Relaxed structures from a DFT study of the reaction O-H* + SnMe4 → O-SnMe3* + CH4 (first ligand exchange) on amorphous InGaZnO4 with 6.9 OH per nm²

They can include metastable forms, forms that only their symmetry keeps from distorting, and reference structures, such as a clean host or a free molecule. Many lattices were held, and may come from another functional. Learned potentials proposed many of the starting structures, and made any amorphous part.

A slab (3 C, 12 Ga, 22 H, 12 In, 55 O, 1 Sn and 12 Zn atoms), relaxed in r2SCAN+rVV10 with the first 49 atoms held:
117
Lattice="10.829 0 0 0.3179 10.7511 0 0 0 30" pbc="T T F"
H 6.159 1.301 6.038
H 9.985 6.903 6
O 6.706 1.677 6.732
H 1.831 8.44 6.737
O 10.09 6.826 6.95
O 8.868 9.608 7.05
H 6.772 5.285 7.134
O 2.513 8.651 7.381
H 3.297 10.146 7.561
Zn 3.717 7.121 7.902
Zn 6.086 3.032 8.03
O 6.423 4.947 7.963
O 2.601 5.678 8.016
In 7.698 0.346 8.124
Zn 0.766 6.134 8.088
Ga 9.493 8.29 8.071
O 3.888 10.652 8.162
O 5.386 7.717 8.442
O 4.489 2.702 9.114
O 0.259 7.92 9.051
O 1.716 3.176 9.243
Zn 1.709 9.127 9.236
Ga 4.83 9.322 9.173
O 7.258 2.042 9.269
In 2.622 1.39 9.402
H 9.552 5.044 9.396
O 10.501 5.272 9.447
O 6.345 10.305 9.376
O 8.415 7.617 9.45
In 3.377 4.463 9.578
In 6.727 6.307 9.645
O 9.246 10.389 9.787
O 0.994 0.127 9.881
O 3.435 8.629 10.243
In 5.629 1.426 10.6
O 8.09 4.944 10.619
O 4.987 5.459 10.582
Ga 10.218 0.599 10.681
O 9.913 2.411 10.734
Zn 8.079 2.971 10.749
In 10.23 7.105 10.838
In 7.68 9.351 10.783
In 0.573 3.853 10.89
O 3.678 0.929 11.12
O 2.184 5.177 11.183
Zn 4.381 7.154 11.381
O 6.287 7.765 11.385
O 6.467 2.804 11.964
Zn 2.419 8.977 11.968
O 0.567 8.507 11.881
O 6.58 0.072 11.976
O 1.534 2.363 12.127
O 10.405 5.541 12.224
Zn 5.664 4.571 12.311
Ga 8.673 4.987 12.438
O 8.771 8.315 12.443
O 9.952 0.348 12.528
Ga 2.89 1.19 12.863
O 3.301 7.32 12.91
Ga 7.117 7.557 13.105
Ga 10.278 9.338 13.087
O 8.909 3.308 13.205
O 7.177 5.718 13.237
In 2.305 5.432 13.284
O 3.038 10.104 13.332
In 10.75 2.174 13.464
In 6.523 1.252 13.608
O 4.252 4.602 13.677
O 4.44 1.644 13.881
O 5.992 8.492 14.216
Zn 4.092 8.618 14.161
O 1.634 1.333 14.461
O 0.973 4.067 14.541
Ga 4.693 3.228 14.8
O 10.82 9.626 14.834
O 1.345 6.593 14.864
O 6.583 2.943 15.034
Ga 8.391 3.342 15.006
O 7.419 0.02 15.058
Zn 1.898 10.299 15.202
H 1.886 7.276 15.32
O 9.723 2.097 15.448
O 8.377 7.897 15.426
O 9.116 4.899 15.633
Ga 7.019 9.171 15.617
Zn 9.206 0.3 15.74
Ga 0.226 5.342 15.775
O 2.92 8.701 15.765
In 1.588 2.571 16.094
Zn 10.305 8.421 16.233
O 3.644 3.193 16.333
Ga 8.513 6.413 16.511
H 3.402 8.804 16.596
H 4.389 6.377 16.866
O 1.421 0.69 17.047
O 10.332 6.687 16.973
O 0.953 4.255 17.229
O 6.155 9.171 17.207
O 9.927 10.027 17.362
H 0.61 0.467 17.528
H 6.828 3.627 17.572
H 6.266 8.29 17.595
O 7.135 6.355 17.68
C 3.905 6.104 17.806
H 2.834 6.304 17.751
H 0.375 4.21 17.998
H 9.213 9.932 18.001
Sn 4.188 4.011 18.121
H 6.143 2.169 18.315
C 6.184 3.258 18.371
H 7.241 5.681 18.357
H 4.357 6.689 18.609
H 2.484 2.128 19.054
H 6.585 3.548 19.345
C 2.888 3.032 19.519
H 2.072 3.688 19.823
H 3.458 2.735 20.402

A slab (3 C, 12 Ga, 22 H, 12 In, 55 O, 1 Sn and 12 Zn atoms), relaxed in r2SCAN+rVV10 with the first 49 atoms held:
117
Lattice="10.829 0 0 0.3179 10.7511 0 0 0 30" pbc="T T F"
H 6.159 1.301 6.038
H 9.985 6.903 6
O 6.706 1.677 6.732
H 1.832 8.44 6.737
O 10.09 6.826 6.95
O 8.868 9.608 7.05
H 6.772 5.285 7.134
O 2.513 8.651 7.381
H 3.297 10.146 7.561
Zn 3.717 7.121 7.902
Zn 6.086 3.032 8.03
O 6.423 4.947 7.963
O 2.601 5.678 8.016
In 7.698 0.346 8.124
Zn 0.766 6.134 8.088
Ga 9.493 8.29 8.071
O 3.888 10.652 8.162
O 5.386 7.717 8.442
O 4.489 2.702 9.114
O 0.259 7.92 9.051
O 1.716 3.176 9.243
Zn 1.709 9.127 9.236
Ga 4.83 9.322 9.173
O 7.258 2.042 9.269
In 2.622 1.39 9.402
H 9.552 5.044 9.396
O 10.501 5.272 9.447
O 8.415 7.617 9.45
O 6.345 10.305 9.376
In 3.377 4.463 9.578
In 6.727 6.307 9.645
O 9.246 10.39 9.787
O 0.994 0.127 9.881
O 3.435 8.628 10.243
In 5.629 1.426 10.6
O 8.09 4.944 10.619
O 4.987 5.459 10.582
Ga 10.218 0.599 10.681
O 9.913 2.411 10.734
Zn 8.079 2.971 10.749
In 10.23 7.105 10.838
In 7.68 9.351 10.783
In 0.573 3.853 10.89
O 3.678 0.929 11.12
O 2.184 5.177 11.183
Zn 4.381 7.154 11.381
O 6.286 7.765 11.385
O 6.467 2.804 11.964
Zn 2.419 8.978 11.968
O 0.568 8.507 11.879
O 6.582 0.07 11.984
O 1.531 2.36 12.127
O 10.405 5.54 12.223
Zn 5.662 4.571 12.307
Ga 8.676 4.98 12.439
O 8.771 8.316 12.444
O 9.951 0.35 12.529
Ga 2.891 1.191 12.865
O 3.298 7.317 12.907
Ga 7.12 7.545 13.093
Ga 10.283 9.34 13.089
O 8.907 3.304 13.211
O 7.177 5.711 13.232
In 2.293 5.431 13.284
O 3.043 10.102 13.337
In 10.753 2.18 13.475
In 6.533 1.265 13.607
O 4.246 4.603 13.667
O 4.445 1.644 13.88
O 5.996 8.472 14.213
Zn 4.092 8.608 14.158
O 1.64 1.339 14.466
O 0.977 4.065 14.543
Ga 4.694 3.235 14.793
O 1.313 6.598 14.844
O 10.824 9.636 14.835
O 6.583 2.948 15.025
Ga 8.388 3.353 15.018
O 7.402 0.053 15.107
Zn 1.912 10.305 15.206
H 1.864 7.276 15.297
O 8.402 7.923 15.437
O 9.716 2.1 15.452
O 9.108 4.92 15.616
Ga 7.036 9.169 15.581
Zn 9.222 0.3 15.748
O 2.903 8.676 15.749
Ga 0.208 5.34 15.774
In 1.622 2.582 16.102
Zn 10.324 8.413 16.229
O 3.672 3.192 16.338
Ga 8.497 6.416 16.53
H 3.362 8.708 16.597
H 4.405 6.351 16.841
O 1.477 0.689 17.048
O 10.326 6.685 16.975
O 0.938 4.251 17.223
O 6.111 9.019 17.152
O 9.995 10.035 17.363
H 0.667 0.458 17.527
H 6.393 2.391 17.581
H 5.993 9.86 17.603
O 7.118 6.238 17.664
H 6.672 7.099 17.723
C 3.954 6.073 17.795
H 2.875 6.236 17.765
H 0.362 4.202 17.992
Sn 4.299 3.991 18.122
H 9.348 9.944 18.069
H 6.999 3.966 18.18
C 6.268 3.173 18.333
H 4.406 6.675 18.585
H 2.554 2.145 19.076
H 6.379 2.75 19.333
C 2.957 3.06 19.519
H 2.139 3.731 19.78
H 3.501 2.791 20.427

A slab (3 C, 12 Ga, 22 H, 12 In, 55 O, 1 Sn and 12 Zn atoms), relaxed in r2SCAN+rVV10 with the first 49 atoms held:
117
Lattice="10.829 0 0 0.3179 10.7511 0 0 0 30" pbc="T T F"
H 6.159 1.301 6.038
H 9.985 6.903 6
O 6.706 1.677 6.732
H 1.831 8.44 6.737
O 10.09 6.826 6.95
O 8.868 9.608 7.05
H 6.772 5.285 7.134
O 2.513 8.651 7.381
H 3.297 10.146 7.561
Zn 3.717 7.121 7.902
Zn 6.086 3.032 8.03
O 6.423 4.947 7.963
O 2.601 5.678 8.016
In 7.698 0.346 8.124
Zn 0.766 6.134 8.088
Ga 9.493 8.29 8.071
O 3.888 10.652 8.162
O 5.386 7.717 8.442
O 4.489 2.702 9.114
O 0.259 7.92 9.051
O 1.716 3.176 9.243
Zn 1.709 9.127 9.236
Ga 4.83 9.322 9.173
O 7.258 2.042 9.269
In 2.622 1.39 9.402
H 9.552 5.044 9.396
O 10.501 5.272 9.447
O 6.345 10.305 9.376
O 8.415 7.617 9.45
In 3.377 4.463 9.578
In 6.727 6.307 9.645
O 9.246 10.389 9.787
O 0.994 0.127 9.881
O 3.435 8.629 10.243
In 5.629 1.426 10.6
O 8.09 4.944 10.619
O 4.987 5.459 10.582
Ga 10.218 0.599 10.681
O 9.913 2.411 10.734
Zn 8.079 2.971 10.749
In 10.23 7.105 10.838
In 7.68 9.351 10.783
In 0.573 3.853 10.89
O 3.678 0.929 11.12
O 2.184 5.177 11.183
Zn 4.381 7.154 11.381
O 6.287 7.765 11.385
O 6.467 2.804 11.964
Zn 2.419 8.977 11.968
O 0.567 8.508 11.879
O 6.582 0.07 11.984
O 1.531 2.36 12.129
O 10.405 5.539 12.223
Zn 5.661 4.571 12.31
Ga 8.675 4.979 12.44
O 8.772 8.317 12.444
O 9.952 0.351 12.529
Ga 2.891 1.191 12.865
O 3.299 7.318 12.907
Ga 7.121 7.545 13.093
Ga 10.283 9.341 13.089
O 8.908 3.304 13.213
O 7.176 5.711 13.231
In 2.293 5.432 13.284
O 3.04 10.103 13.336
In 10.753 2.179 13.478
In 6.534 1.266 13.606
O 4.245 4.603 13.67
O 4.446 1.644 13.878
O 5.996 8.472 14.214
Zn 4.093 8.612 14.156
O 1.642 1.34 14.469
O 0.977 4.066 14.546
Ga 4.695 3.233 14.793
O 1.31 6.601 14.841
O 10.825 9.638 14.834
O 6.584 2.947 15.025
Ga 8.389 3.353 15.02
O 7.405 0.053 15.104
Zn 1.912 10.307 15.21
H 1.862 7.278 15.293
O 8.403 7.922 15.435
O 9.717 2.102 15.455
O 9.107 4.922 15.618
Ga 7.039 9.169 15.58
Zn 9.222 0.303 15.75
O 2.904 8.68 15.748
Ga 0.209 5.342 15.775
In 1.622 2.584 16.104
Zn 10.326 8.414 16.227
O 3.675 3.183 16.34
Ga 8.499 6.419 16.533
H 3.362 8.71 16.596
H 4.413 6.33 16.779
O 10.328 6.688 16.977
O 1.475 0.693 17.052
O 0.943 4.255 17.223
O 6.119 9.026 17.154
O 9.989 10.033 17.362
H 0.666 0.464 17.534
H 6.004 9.868 17.604
H 6.363 2.317 17.651
C 3.964 6.073 17.741
H 2.884 6.23 17.707
O 7.122 6.248 17.67
H 6.678 7.11 17.725
H 0.379 4.215 18.003
H 7.013 3.936 18.059
Sn 4.312 4 18.112
H 9.339 9.94 18.065
C 6.279 3.176 18.321
H 4.413 6.698 18.514
H 2.53 2.194 19.075
H 6.429 2.858 19.355
C 2.97 3.089 19.524
H 2.179 3.781 19.811
H 3.523 2.787 20.416
